Relaxed surfaces of CaMoO4 (I41/a)

Miller indices refer to the conventional cell with roughly a = 5.2 Å, c = 11.4 Å. A slab's termination, or an adsorbate's site, needn't be the most stable one. Unless it was free, the lattice is the bulk crystal's, which may come from another functional.

A (001) slab with H added as an adsorbate (4 Ca, 1 H, 4 Mo and 16 O atoms, net moment 1 μB), relaxed in r2SCAN with the first 16 atoms held:
25
Lattice="5.2261 0 0 0 5.2261 0 0 0 25.4864" pbc="T T F"
O 0.87 0.151 6.302
O 4.356 2.462 6.302
Mo 0 1.307 7.283
Ca 2.613 3.92 7.332
O 3.937 0.415 8.186
O 1.289 2.198 8.186
O 3.965 3.075 9.117
O 1.261 4.764 9.117
Ca 2.613 1.307 10.057
Mo 0 3.92 10.055
O 0.793 2.668 11.028
O 4.433 5.171 11.028
O 3.406 2.668 11.959
O 1.82 5.171 11.959
Ca 0 1.307 12.93
Mo 2.613 3.92 12.931
O 3.929 4.738 13.763
O 1.475 2.935 13.971
O 1.356 0.346 14.687
O 4.018 2.177 14.845
Mo 2.397 1.586 15.549
Ca 5.16 3.996 15.593
O 3.408 0.206 16.613
O 1.746 2.776 16.675
H 2.825 4.819 17.083

A (001) slab with H added as an adsorbate (4 Ca, 1 H, 4 Mo and 16 O atoms, net moment 1 μB), relaxed in r2SCAN with the first 16 atoms held:
25
Lattice="5.2261 0 0 0 5.2261 0 0 0 25.4864" pbc="T T F"
O 0.87 0.151 6.302
O 4.356 2.462 6.302
Mo 0 1.307 7.283
Ca 2.613 3.92 7.332
O 3.937 0.415 8.186
O 1.289 2.198 8.186
O 3.965 3.075 9.117
O 1.261 4.764 9.117
Ca 2.613 1.307 10.057
Mo 0 3.92 10.055
O 0.793 2.668 11.028
O 4.433 5.171 11.028
O 3.406 2.668 11.959
O 1.82 5.171 11.959
Ca 0 1.307 12.93
Mo 2.613 3.92 12.931
O 1.467 2.935 13.932
O 3.855 4.782 13.855
O 1.255 0.325 14.711
O 3.992 2.227 14.802
Mo 2.504 1.434 15.456
Ca 0.021 3.912 15.665
O 3.447 0.121 16.633
O 1.598 2.462 16.627
H 3.299 0.312 17.565

A (001) slab (4 Ca, 4 Mo and 16 O atoms), relaxed in HSE06+D4 with the first 16 atoms held:
24
Lattice="5.2261 0 0 0 5.2261 0 0 0 25.4864" pbc="T T F"
O 0.87 0.151 6.302
O 4.356 2.462 6.302
Mo 0 1.307 7.283
Ca 2.613 3.92 7.332
O 3.937 0.415 8.186
O 1.289 2.198 8.186
O 3.965 3.075 9.117
O 1.261 4.764 9.117
Ca 2.613 1.307 10.057
Mo 0 3.92 10.055
O 0.793 2.668 11.028
O 4.433 5.171 11.028
O 3.406 2.668 11.959
O 1.82 5.171 11.959
Ca 0 1.307 12.93
Mo 2.613 3.92 12.931
O 1.36 3.089 13.858
O 3.867 4.75 13.858
O 1.332 0.426 14.803
O 3.894 2.187 14.803
Ca 0 3.92 15.629
Mo 2.613 1.307 15.702
O 3.475 0.157 16.669
O 1.751 2.456 16.669

A (001) slab with H added as an adsorbate (4 Ca, 1 H, 4 Mo and 16 O atoms, net moment 1 μB), relaxed in HSE06+D4 with the first 16 atoms held:
25
Lattice="5.2261 0 0 0 5.2261 0 0 0 25.4864" pbc="T T F"
O 0.87 0.151 6.302
O 4.356 2.462 6.302
Mo 0 1.307 7.283
Ca 2.613 3.92 7.332
O 3.937 0.415 8.186
O 1.289 2.198 8.186
O 3.965 3.075 9.117
O 1.261 4.764 9.117
Ca 2.613 1.307 10.057
Mo 0 3.92 10.055
O 0.793 2.668 11.028
O 4.433 5.171 11.028
O 3.406 2.668 11.959
O 1.82 5.171 11.959
Ca 0 1.307 12.93
Mo 2.613 3.92 12.931
O 3.915 4.734 13.749
O 1.479 2.95 13.96
O 1.355 0.364 14.679
O 4.008 2.189 14.822
Mo 2.399 1.601 15.528
Ca 5.161 4.007 15.563
O 3.395 0.223 16.586
O 1.746 2.768 16.648
H 2.815 4.834 17.05

A (001) slab with H added as an adsorbate (4 Ca, 1 H, 4 Mo and 16 O atoms, net moment 1 μB), relaxed in HSE06+D4 with the first 16 atoms held:
25
Lattice="5.2261 0 0 0 5.2261 0 0 0 25.4864" pbc="T T F"
O 0.87 0.151 6.302
O 4.356 2.462 6.302
Mo 0 1.307 7.283
Ca 2.613 3.92 7.332
O 3.937 0.415 8.186
O 1.289 2.198 8.186
O 3.965 3.075 9.117
O 1.261 4.764 9.117
Ca 2.613 1.307 10.057
Mo 0 3.92 10.055
O 0.793 2.668 11.028
O 4.433 5.171 11.028
O 3.406 2.668 11.959
O 1.82 5.171 11.959
Ca 0 1.307 12.93
Mo 2.613 3.92 12.931
O 3.847 4.773 13.836
O 1.464 2.96 13.918
O 1.255 0.352 14.709
O 3.972 2.235 14.786
Mo 2.494 1.458 15.45
Ca 0.013 3.927 15.638
O 3.439 0.159 16.613
O 1.586 2.482 16.602
H 3.317 0.349 17.546
